Relaxed surfaces of InB15AgCu15S32 (P-4)

Miller indices refer to the conventional cell with roughly a = 10.3 Å, c = 9.3 Å. A slab's termination, or an adsorbate's site, needn't be the most stable one. Unless it was free, the lattice is the bulk crystal's, which may come from another functional.

A (110) slab (2 Ag, 30 B, 30 Cu, 2 In and 64 S atoms), relaxed in r2SCAN with the first 55 atoms held:
128
Lattice="9.1743 0 0 0 14.2736 0 0 0 27.3839" pbc="T T F"
S 3.562 5.467 10.941
B 4.617 14.27 10.93
Cu 9.133 0.002 10.965
Cu 4.749 3.568 11.029
B 9.157 3.568 11.029
B 0.017 10.705 11.029
Cu 4.425 10.705 11.029
S 3.562 1.669 11.116
B 4.617 7.14 11.127
Cu 9.133 7.135 11.092
S 8.002 5.162 11.223
S 8.041 12.266 11.218
S 3.435 8.687 11.288
S 5.775 14.013 12.469
S 1.134 3.379 12.59
S 1.172 10.511 12.623
S 1.421 0.227 12.683
Cu 6.779 1.788 12.75
B 2.398 1.858 12.658
S 5.768 6.971 12.687
B 6.776 12.334 12.739
Cu 2.259 5.359 12.804
B 6.892 5.378 12.841
B 2.282 8.893 12.838
Cu 6.915 8.929 12.819
Cu 2.395 12.427 12.809
S 5.612 10.792 12.927
S 5.739 3.827 13.047
S 1.127 7.324 13.018
S 3.399 2.128 14.337
S 8.047 5.558 14.41
S 3.406 9.046 14.431
S 7.753 12.36 14.37
In 0 0 14.597
Ag 4.587 0 14.597
Cu 0.041 3.632 14.599
B 4.557 3.667 14.593
B 0 7.137 14.597
Cu 4.587 7.137 14.597
Cu 0.041 10.641 14.595
B 4.557 10.607 14.601
S 7.753 1.914 14.823
S 3.406 5.227 14.763
S 8.047 8.716 14.784
S 3.399 12.145 14.857
S 5.739 10.446 16.147
S 1.127 6.95 16.176
S 5.612 3.481 16.266
Cu 2.395 1.847 16.385
Cu 6.915 5.344 16.375
B 2.282 5.381 16.356
Cu 2.259 8.915 16.39
B 6.892 8.896 16.353
Cu 6.779 12.486 16.444
B 6.776 1.939 16.455
S 7.659 5.083 6.741
S 3.513 1.899 6.995
S 3.56 9.267 7.001
S 8.134 12.775 7.021
Ag 4.475 7.044 7.461
S 7.609 9.039 7.559
S 7.935 1.516 7.693
S 3.282 4.903 7.731
In 8.787 6.906 7.684
S 3.28 12.248 7.668
Cu 4.282 14.259 7.752
Cu 8.847 3.622 7.857
Cu 8.828 10.884 7.862
B 4.147 3.232 7.996
B 4.175 10.587 8.024
B 8.795 14.12 7.984
Cu 2.469 1.869 9.026
S 5.719 3.346 9.027
Cu 6.895 5.353 8.958
S 1.169 14.175 9.042
Cu 2.611 9.108 9.064
Cu 7.088 12.59 9.062
B 6.849 1.776 9.249
S 5.679 10.673 9.164
S 1.449 7.018 9.263
B 6.782 9.064 9.283
B 2.245 12.553 9.255
S 5.767 0.161 9.394
B 2.391 5.345 9.382
S 1.15 3.771 9.498
S 1.169 10.912 9.474
S 5.802 7.376 9.572
S 8.043 9.139 10.824
S 3.429 12.728 10.795
S 7.994 1.979 10.858
S 5.745 7.315 16.532
B 2.409 12.402 16.524
S 1.434 14.05 16.528
S 1.17 3.77 16.553
S 1.136 10.901 16.573
S 5.768 0.266 16.719
S 8.059 2.016 17.932
S 3.431 5.584 17.909
S 8.04 9.11 17.912
B 9.163 3.607 18.141
B 4.563 7.17 18.104
B 9.145 10.724 18.13
S 3.586 12.598 18.056
B 4.603 0.024 18.267
S 8.078 5.24 18.331
Cu 0.191 7.255 18.333
S 3.495 8.816 18.318
S 8.06 12.364 18.336
Cu 0.154 0.087 18.449
Cu 4.718 3.711 18.425
Cu 4.877 10.756 18.409
S 3.501 1.66 18.453
B 6.514 5.163 19.388
B 1.932 8.741 19.38
B 1.937 1.608 19.484
B 6.547 12.28 19.461
Cu 6.626 1.802 19.649
Cu 1.975 5.397 19.589
Cu 6.575 8.932 19.583
Cu 1.993 12.533 19.639
S 1.045 3.308 19.734
S 5.619 6.853 19.689
S 1.04 10.429 19.703
S 5.681 13.98 19.836
S 1.277 7.373 20.328
S 1.275 0.229 20.416
S 5.888 3.792 20.354
S 5.952 10.892 20.42

A (110) slab (2 Ag, 30 B, 30 Cu, 2 In and 64 S atoms), relaxed in r2SCAN with the first 58 atoms held:
128
Lattice="9.1743 0 0 0 14.2736 0 0 0 27.4923" pbc="T T F"
In 0 0 11.027
Ag 4.587 0 11.027
Cu 0.041 3.632 11.029
B 4.557 3.667 11.024
B 0 7.137 11.027
Cu 4.587 7.137 11.027
Cu 0.041 10.641 11.025
B 4.557 10.607 11.031
S 3.406 5.227 11.193
S 8.047 8.716 11.214
S 7.753 1.914 11.254
S 3.399 12.145 11.288
S 1.127 6.95 12.606
S 5.739 10.446 12.577
S 5.612 3.481 12.697
Cu 2.395 1.847 12.815
Cu 6.915 5.344 12.806
B 2.282 5.381 12.786
Cu 2.259 8.915 12.82
B 6.892 8.896 12.783
B 6.776 1.939 12.885
S 5.768 7.303 12.937
Cu 6.779 12.486 12.874
S 1.421 14.047 12.941
S 1.172 3.763 13.002
S 1.134 10.895 13.035
B 2.398 12.415 12.967
S 5.775 0.26 13.156
S 3.435 5.587 14.337
S 8.041 2.007 14.406
S 8.002 9.111 14.401
B 4.617 7.133 14.497
Cu 9.133 7.139 14.532
S 3.562 12.604 14.509
B 0.017 3.568 14.596
Cu 4.425 3.568 14.596
Cu 4.749 10.705 14.596
B 9.157 10.705 14.596
B 4.617 0.004 14.694
S 3.562 8.806 14.683
Cu 9.133 14.271 14.659
S 8.041 5.13 14.785
S 8.002 12.299 14.79
S 3.435 1.55 14.855
S 5.775 6.877 16.036
S 1.172 3.374 16.19
B 2.398 8.995 16.225
S 1.134 10.516 16.157
B 6.776 5.198 16.306
S 1.421 7.363 16.251
Cu 6.779 8.924 16.317
S 5.768 14.108 16.255
B 2.282 1.756 16.405
Cu 6.915 1.793 16.386
Cu 2.395 5.29 16.377
Cu 2.259 12.495 16.372
B 6.892 12.515 16.408
S 5.612 3.655 16.495
S 3.623 12.744 6.85
S 3.584 5.59 7.03
S 8.091 2.003 7.09
S 8.153 9.11 7.077
S 3.531 1.603 7.514
Cu 4.407 3.67 7.728
S 7.889 5.079 7.69
S 3.278 8.618 7.682
Cu 4.143 10.762 7.705
S 7.937 12.153 7.693
Cu 8.848 0.004 7.782
Cu 8.849 7.14 7.813
B 4.307 14.103 7.797
B 8.786 3.393 7.978
B 4.207 6.959 7.996
B 8.824 10.479 8.005
Cu 2.576 12.514 8.891
S 5.824 14.084 8.864
Cu 6.96 1.903 9.038
S 1.188 3.453 8.999
Cu 2.463 5.468 9.012
S 1.456 0.214 9.117
B 2.397 1.873 9.062
S 5.761 7.04 9.068
Cu 7.059 9.004 9.077
S 1.205 10.576 9.071
B 6.741 12.35 9.194
B 6.846 5.412 9.287
B 2.258 8.921 9.281
S 5.601 10.79 9.376
S 5.728 3.843 9.505
S 1.147 7.321 9.475
S 3.4 2.128 10.766
S 7.738 12.366 10.826
S 8.032 5.567 10.853
S 3.403 9.05 10.867
S 1.104 0.195 16.589
S 5.742 10.96 16.597
S 3.448 9.239 17.826
S 7.811 5.253 17.934
S 3.426 1.911 17.966
S 8.022 12.692 17.962
B 4.54 3.499 18.144
B 4.526 10.836 18.124
B 9.117 0.017 18.172
Cu 0.12 3.528 18.285
In 0.091 7.196 18.319
S 3.439 12.44 18.312
Cu 4.779 0.094 18.397
S 8.018 1.619 18.364
S 3.485 5.115 18.359
S 7.82 9.15 18.4
Cu 0.214 10.919 18.358
Ag 4.813 7.27 18.528
B 6.469 1.569 19.442
B 1.894 12.285 19.378
Cu 1.918 1.755 19.599
B 2.111 5.106 19.631
B 6.425 8.939 19.605
Cu 6.507 12.541 19.61
S 5.592 3.253 19.719
Cu 6.493 5.535 19.71
Cu 2.19 8.875 19.653
S 5.413 10.549 19.825
S 0.992 13.955 19.754
S 1.214 3.725 20.316
S 1.547 6.79 20.277
S 1.334 10.86 20.315
S 5.836 0.211 20.416
S 6.084 7.53 20.676

A (101) slab (2 Ag, 30 B, 30 Cu, 2 In and 64 S atoms), relaxed in r2SCAN with the first 58 atoms held:
128
Lattice="10.0929 0 0 0 13.6395 0 0 0 26.8545" pbc="T T F"
S 1.689 1.966 10.897
B 2.596 3.685 10.9
B 7.503 3.729 10.94
B 7.408 0.358 11.005
S 6.451 2.047 11.044
S 1.281 5.172 10.973
Cu 2.521 7.08 10.999
Cu 7.571 7.096 10.985
S 0.97 8.761 10.992
S 6.031 8.774 10.99
Cu 2.57 10.415 10.966
Cu 7.526 10.468 11.029
B 2.685 0.273 11.083
S 6.279 5.231 11.131
S 1.513 12.415 11.124
S 3.802 3.754 12.433
S 8.772 3.836 12.407
B 0.057 5.247 12.478
B 5.044 5.233 12.647
Cu 5.036 11.996 12.637
S 8.404 0.012 12.674
Ag 0 1.788 12.664
S 4.062 6.925 12.67
S 9.123 6.929 12.658
B 0 8.619 12.677
B 5.046 8.608 12.664
S 3.642 0.15 12.767
Cu 5.046 1.897 12.784
S 3.798 10.094 12.836
Cu 10.051 12.051 12.771
S 8.828 10.128 12.866
S 1.193 5.037 13.989
S 6.295 8.637 14.16
S 1.265 8.664 14.197
Cu 2.57 3.231 14.314
Cu 7.523 3.293 14.258
S 6.036 5.021 14.34
Cu 7.523 6.745 14.301
Cu 2.567 6.803 14.361
B 2.561 10.144 14.351
B 7.532 10.141 14.354
S 1.611 11.839 14.369
S 6.514 11.811 14.355
B 2.59 13.527 14.432
B 7.497 13.491 14.384
S 6.291 1.371 14.6
S 1.321 1.337 14.679
Cu 0 11.584 15.938
S 8.812 13.422 15.872
S 3.813 13.573 15.945
S 8.9 2.797 16.025
S 4.057 3.149 16.042
B 5.046 4.862 16.046
Cu 5.057 8.259 16.034
S 3.579 9.986 16.014
S 8.482 9.998 16.043
In 0 4.873 16.058
Cu 5.046 11.693 16.058
S 1.424 12.411 6.811
S 6.241 2.699 7.193
S 1.34 2.612 7.271
S 1.602 5.698 7.427
S 6.564 5.727 7.438
S 5.895 12.432 7.563
Cu 2.243 0.616 7.782
S 6.218 8.71 7.846
Cu 2.353 10.683 7.81
Cu 6.933 0.735 7.9
S 1.203 8.717 7.856
B 2.165 4.011 8.011
B 7.102 4.03 7.998
Cu 7.207 10.715 7.989
B 2.257 7.25 8.246
B 7.264 7.239 8.265
In 0.292 12.443 8.939
Cu 5.089 2.069 9.142
Cu 0.044 5.349 9.091
S 8.87 7.229 9.145
Cu 0.14 2.034 9.172
S 3.562 3.851 9.245
Cu 5.104 5.512 9.202
S 3.815 7.349 9.178
S 8.979 10.393 9.244
B 5.096 12.33 9.243
S 8.446 3.828 9.271
B 10.002 8.836 9.321
B 5.009 8.968 9.34
S 4.032 10.593 9.266
S 8.586 0.464 9.45
S 3.807 0.188 9.468
S 6.272 12.396 10.813
B 10.053 1.286 16.045
B 5.067 1.458 16.053
Cu 0.059 8.369 16.115
S 3.781 6.343 16.231
S 8.579 6.717 16.276
S 6.285 4.92 17.534
S 0.962 1.309 17.73
S 6.026 1.332 17.735
B 2.541 9.804 17.673
B 7.5 9.833 17.708
B 7.46 6.526 17.836
S 1.634 8.14 17.757
S 6.46 8.239 17.831
S 1.284 11.414 17.801
Cu 2.521 13.312 17.812
Cu 7.58 13.323 17.785
Cu 7.629 3.055 17.937
S 6.326 11.462 17.881
Cu 2.816 3.026 17.981
S 1.507 4.905 18.018
B 2.741 6.43 17.957
B 9.805 11.519 18.725
B 4.735 11.576 18.752
B 9.726 1.128 19.012
B 4.684 1.168 19.019
Cu 9.631 4.527 19.145
Cu 4.734 4.502 19.159
Cu 4.771 8.2 19.177
S 3.685 10.119 19.203
S 8.742 10.079 19.167
Ag 9.91 7.806 19.354
S 8.157 6.17 19.531
S 4.049 13.121 19.529
S 9.113 13.072 19.5
S 3.612 6.41 19.595
S 8.916 2.498 19.806
S 3.975 2.54 19.899
